Relaxed point defects in Ba2SiTe4 (P21/m)

Each is one defect in a periodic cell, named by the atoms that it adds and removes. Nearby atoms may have rearranged, and its site needn't be the most stable one. Unless it was free, the lattice is the bulk crystal's, which may come from another functional.

One interstitial Co atom (Ba16CoSi8Te32, charge +3), loosely relaxed in r2SCAN+rVV10:
57
Lattice="-4.4063 7.601 -9.1045 -4.4063 -7.601 -9.1045 -14.9811 0 0.044" pbc="T T T"
Co -19.383 0.244 -16.804
Te -17.253 -0.224 -15.736
Te -9.61 -0.101 -15.736
Te -20.476 1.6 -14.851
Te -13.05 1.867 -14.728
Ba -12.147 -2.004 -14.295
Ba -19.88 -2.223 -14.163
Ba -16.017 1.683 -12.865
Ba -8.472 1.691 -12.905
Te -15.203 -1.872 -12.449
Te -7.795 -1.949 -12.403
Te -10.954 3.688 -11.602
Te -18.612 -3.89 -11.469
Te -18.767 -0.03 -11.544
Te -11.218 0.033 -11.544
Te -18.409 3.777 -11.358
Te -11.212 -3.88 -11.336
Si -9.636 5.741 -11.032
Si -17.214 -1.903 -10.936
Si -17.08 5.839 -10.944
Si -9.766 -1.887 -10.843
Te -14.621 -5.803 -9.711
Te -6.915 1.987 -9.697
Te -6.979 -5.593 -9.606
Te -14.535 2.02 -9.631
Ba -13.178 5.449 -9.613
Ba -5.926 -1.978 -9.458
Ba -13.383 -1.773 -9.501
Ba -5.925 5.649 -9.549
Ba -10.335 -5.927 -8.635
Ba -18.129 -5.637 -8.588
Ba -17.969 1.654 -8.575
Ba -10.318 1.922 -8.648
Te -9.324 5.739 -8.518
Te -16.78 -1.943 -8.442
Te -9.319 -1.69 -8.396
Te -16.551 6.026 -8.413
Si -14.189 -5.347 -7.284
Si -6.587 1.941 -7.203
Si -14.158 1.967 -7.163
Si -6.62 -5.695 -7.118
Te -12.455 -3.771 -6.598
Te -5.264 -0.081 -6.577
Te -12.615 0.06 -6.623
Te -5.023 3.832 -6.647
Te -5.098 -3.792 -6.467
Te -12.615 3.897 -6.54
Te -8.572 2 -5.664
Te -16.119 1.804 -5.622
Ba -7.82 -2.029 -5.212
Ba -15.199 -1.827 -5.114
Ba -11.593 1.949 -3.851
Ba -4.183 1.914 -3.811
Te -3.239 -1.678 -3.432
Te -10.715 -1.622 -3.356
Te -6.818 0.006 -2.484
Te -14.269 0.075 -2.363

One interstitial Co atom (Ba16CoSi8Te32, charge +1, atomic moments summing to 1.9 μB), loosely relaxed in r2SCAN+rVV10:
57
Lattice="-4.4063 7.601 -9.1045 -4.4063 -7.601 -9.1045 -14.9811 0 0.044" pbc="T T T"
Co -19.582 0.24 -17.016
Te -17.115 -0.057 -15.835
Te -9.553 -0.045 -15.796
Te -20.497 1.731 -14.855
Te -13.033 1.82 -14.825
Ba -12.186 -1.923 -14.381
Ba -19.684 -2.011 -14.257
Ba -8.481 1.849 -12.99
Ba -15.947 1.806 -12.908
Te -7.717 -1.883 -12.555
Te -15.147 -1.812 -12.464
Te -11.07 3.716 -11.659
Te -18.572 -3.826 -11.552
Te -11.156 -3.846 -11.574
Te -18.665 0.046 -11.568
Te -11.16 0.05 -11.598
Te -18.514 3.765 -11.424
Si -9.685 5.704 -11.057
Si -17.164 -1.859 -10.971
Si -9.71 -1.889 -11.028
Si -17.123 5.783 -11.014
Te -6.962 -5.679 -9.726
Te -14.496 -5.544 -9.674
Te -6.982 1.902 -9.741
Ba -5.917 -1.899 -9.583
Te -14.457 1.983 -9.623
Ba -13.206 5.491 -9.567
Ba -5.935 5.698 -9.597
Ba -13.332 -1.863 -9.506
Ba -10.383 -5.706 -8.693
Ba -18.042 -5.566 -8.662
Ba -10.402 1.877 -8.676
Ba -17.893 1.761 -8.597
Te -9.338 5.695 -8.566
Te -9.335 -1.871 -8.538
Te -16.79 -1.841 -8.478
Te -16.723 5.926 -8.479
Si -6.591 1.918 -7.258
Si -6.618 -5.711 -7.228
Si -14.001 -5.516 -7.143
Si -14.084 1.946 -7.13
Te -5.191 -0.055 -6.664
Te -5.108 3.847 -6.704
Te -5.209 -3.741 -6.627
Te -12.676 -0.031 -6.6
Te -12.496 -3.682 -6.507
Te -12.575 3.849 -6.544
Te -8.586 1.939 -5.729
Te -16.092 1.934 -5.632
Ba -7.824 -1.877 -5.284
Ba -15.284 -1.914 -5.191
Ba -4.133 1.892 -3.889
Ba -11.529 1.872 -3.836
Te -3.281 -1.826 -3.481
Te -10.706 -1.786 -3.371
Te -6.774 0.03 -2.47
Te -14.239 0.065 -2.449

One interstitial Co atom (Ba16CoSi8Te32, charge -1), loosely relaxed in r2SCAN+rVV10:
57
Lattice="-4.4063 7.601 -9.1045 -4.4063 -7.601 -9.1045 -14.9811 0 0.044" pbc="T T T"
Co -20.108 0.596 -16.984
Si -18.36 1.54 -16.281
Te -9.555 0.038 -15.704
Te -16.612 -0.142 -15.602
Te -13.029 1.941 -14.75
Te -20.607 1.706 -14.702
Ba -12.22 -1.789 -14.348
Ba -19.635 -1.659 -14.338
Ba -8.521 1.957 -12.931
Ba -16.02 2.068 -12.922
Te -15.171 -2.125 -12.481
Te -7.702 -1.881 -12.503
Te -18.751 -3.818 -11.653
Te -11.182 -3.813 -11.61
Te -18.545 0.073 -11.554
Te -11.157 0.058 -11.499
Te -11.219 3.806 -11.546
Te -18.665 3.774 -11.353
Si -17.201 -1.959 -11.025
Si -9.704 -1.898 -10.983
Si -9.673 5.677 -10.967
Si -17.172 5.757 -10.925
Te -14.47 -5.862 -9.853
Te -14.574 1.714 -9.681
Te -6.997 1.723 -9.696
Te -6.972 -5.692 -9.647
Ba -13.432 -1.977 -9.538
Ba -5.882 -1.85 -9.549
Ba -13.388 5.902 -9.502
Ba -5.852 5.875 -9.549
Ba -18.011 -5.485 -8.659
Ba -10.401 -5.564 -8.624
Ba -17.941 1.769 -8.591
Ba -10.458 1.941 -8.633
Te -16.88 -1.957 -8.513
Te -9.308 -1.975 -8.494
Te -9.217 5.506 -8.509
Te -16.818 6.063 -8.385
Si -14.156 1.759 -7.202
Si -6.629 1.934 -7.222
Si -6.626 -5.639 -7.147
Te -12.829 -3.877 -6.679
Te -12.852 3.819 -6.708
Te -5.164 3.896 -6.726
Te -5.237 -3.656 -6.583
Te -12.609 -0.132 -6.633
Te -5.193 0.005 -6.56
Te -16.137 1.597 -5.672
Te -8.616 1.97 -5.681
Ba -15.303 -2.042 -5.171
Ba -7.844 -1.77 -5.179
Ba -11.629 1.902 -3.882
Ba -4.079 2.022 -3.858
Te -10.79 -1.963 -3.4
Te -3.278 -1.864 -3.399
Te -14.206 0.08 -2.48
Te -6.638 0.094 -2.353

One interstitial Co atom (Ba16CoSi8Te32, atomic moments summing to 1.1 μB), loosely relaxed in r2SCAN+rVV10:
57
Lattice="-4.4063 7.601 -9.1045 -4.4063 -7.601 -9.1045 -14.9811 0 0.044" pbc="T T T"
Co -19.082 0.293 -17.227
Te -9.555 -0.085 -15.936
Te -17.168 -0.172 -15.55
Te -13.049 1.762 -14.889
Ba -12.155 -1.949 -14.403
Te -20.551 2.374 -14.401
Ba -19.692 -2.148 -14.24
Ba -8.566 1.65 -13.031
Ba -15.997 1.928 -12.895
Te -7.721 -1.92 -12.541
Te -15.152 -1.685 -12.492
Te -11.006 3.66 -11.683
Te -11.104 -3.898 -11.58
Te -18.746 0.024 -11.566
Te -11.241 -0.021 -11.58
Te -18.483 -3.87 -11.474
Te -18.476 3.823 -11.262
Si -9.698 5.723 -11.147
Si -9.72 -1.922 -11.004
Si -17.151 -1.82 -10.982
Si -17.086 5.828 -10.839
Te -14.38 -5.529 -9.901
Te -7.002 2.019 -9.793
Te -7.138 -5.627 -9.748
Ba -5.889 -2.041 -9.593
Te -14.463 1.969 -9.636
Ba -13.118 5.442 -9.559
Ba -6.026 5.666 -9.636
Ba -13.39 -2.047 -9.532
Ba -10.619 -5.872 -8.701
Ba -10.389 1.86 -8.7
Ba -17.882 1.66 -8.573
Te -9.435 5.751 -8.616
Ba -17.676 -5.548 -8.525
Te -16.783 -1.825 -8.471
Te -9.301 -1.792 -8.535
Te -16.429 6.06 -8.381
Si -6.626 -5.726 -7.3
Si -6.609 1.934 -7.313
Si -14.04 1.859 -7.166
Si -14.23 -5.673 -6.803
Te -5.049 3.816 -6.751
Te -12.585 -0.113 -6.704
Te -5.317 -0.111 -6.725
Te -12.61 -3.806 -6.578
Te -5.158 -3.817 -6.627
Te -12.575 3.774 -6.55
Te -8.576 2.062 -5.762
Te -16.033 1.822 -5.614
Ba -7.878 -2.064 -5.299
Ba -15.128 -1.833 -5.074
Ba -4.166 1.816 -3.936
Ba -11.529 1.758 -3.842
Te -3.29 -1.746 -3.543
Te -10.736 -1.866 -3.307
Te -6.864 -0.021 -2.595
Te -14.238 0.092 -2.257

One interstitial Co atom (Ba16CoSi8Te32, charge +2, atomic moments summing to 2.5 μB), loosely relaxed in r2SCAN+rVV10:
57
Lattice="-4.4063 7.601 -9.1045 -4.4063 -7.601 -9.1045 -14.9811 0 0.044" pbc="T T T"
Co -19.546 0.215 -16.803
Te -17.201 -0.141 -15.775
Te -9.616 -0.091 -15.76
Te -20.519 1.847 -14.823
Te -13.036 1.871 -14.734
Ba -12.165 -2.008 -14.302
Ba -19.805 -2.17 -14.166
Ba -8.475 1.699 -12.921
Ba -15.958 1.707 -12.838
Te -15.177 -1.879 -12.436
Te -7.763 -1.921 -12.431
Te -18.742 0.006 -11.567
Te -10.971 3.682 -11.599
Te -18.597 -3.868 -11.475
Te -11.233 0.009 -11.542
Te -11.171 -3.878 -11.407
Te -18.448 3.757 -11.378
Si -17.206 -1.872 -10.951
Si -9.656 5.726 -11.021
Si -17.108 5.805 -10.979
Si -9.75 -1.897 -10.89
Te -6.93 1.987 -9.694
Te -14.571 -5.601 -9.627
Te -6.961 -5.587 -9.62
Te -14.494 1.961 -9.618
Ba -13.218 5.427 -9.611
Ba -5.921 5.644 -9.56
Ba -13.376 -1.869 -9.469
Ba -5.92 -1.935 -9.482
Ba -10.344 -5.855 -8.635
Ba -18.086 -5.637 -8.609
Ba -17.957 1.698 -8.573
Ba -10.352 1.87 -8.633
Te -16.836 -1.866 -8.456
Te -9.336 5.726 -8.516
Te -9.322 -1.745 -8.43
Te -16.648 5.853 -8.433
Si -14.072 -5.456 -7.163
Si -6.589 1.936 -7.2
Si -6.61 -5.683 -7.128
Si -14.144 1.94 -7.141
Te -5.251 -0.071 -6.594
Te -12.643 0.014 -6.588
Te -5.052 3.832 -6.641
Te -5.116 -3.771 -6.499
Te -12.439 -3.749 -6.497
Te -12.603 3.861 -6.544
Te -8.584 1.992 -5.674
Te -16.121 1.836 -5.615
Ba -7.813 -1.983 -5.224
Ba -15.255 -1.928 -5.129
Ba -11.551 1.91 -3.805
Ba -4.169 1.887 -3.818
Te -10.716 -1.671 -3.355
Te -3.257 -1.706 -3.426
Te -6.826 -0.007 -2.454
Te -14.27 0.051 -2.396
